Relaxed crystal structures

Tb6In2C (Fm-3m), relaxed in r2SCAN:
{"group": "Fm-3m", "cell": {"a": 9.815}, "sites": [["Tb", "24e", 0.2452, 0, 0], ["In", "8c", 0.25, 0.25, 0.25], ["C", "4a", 0, 0, 0]]}

Zr5In2C3 (R-3m), relaxed in r2SCAN:
{"group": "R-3m", "cell": {"a": 3.363, "c": 53.187}, "sites": [["Zr", "3a", 0, 0, 0], ["Zr", "6c", 0, 0, 0.19], ["Zr", "6c", 0, 0, 0.285], ["In", "6c", 0, 0, 0.096], ["C", "3b", 0, 0, 0.5], ["C", "6c", 0, 0, 0.36]]}

TbCu4In (F-43m), relaxed in r2SCAN:
{"group": "F-43m", "cell": {"a": 7.181}, "sites": [["Tb", "4a", 0, 0, 0], ["Cu", "16e", 0.6245, 0.6245, 0.6245], ["In", "4c", 0.25, 0.25, 0.25]]}

Tb5MgIn3 (P63/mcm), relaxed in r2SCAN:
{"group": "P6_3/mcm", "cell": {"a": 9.299, "c": 6.621}, "sites": [["Tb", "4d", "1/3", "2/3", 0], ["Tb", "6g", 0.304, 0, 0.25], ["Mg", "2b", 0, 0, 0], ["In", "6g", 0.6428, 0, 0.25]]}

Ti5In2C3 (R-3m), relaxed in r2SCAN:
{"group": "R-3m", "cell": {"a": 3.124, "c": 49.826}, "sites": [["Ti", "3a", 0, 0, 0], ["Ti", "6c", 0, 0, 0.189], ["Ti", "6c", 0, 0, 0.2867], ["In", "6c", 0, 0, 0.0957], ["C", "3b", 0, 0, 0.5], ["C", "6c", 0, 0, 0.3593]]}
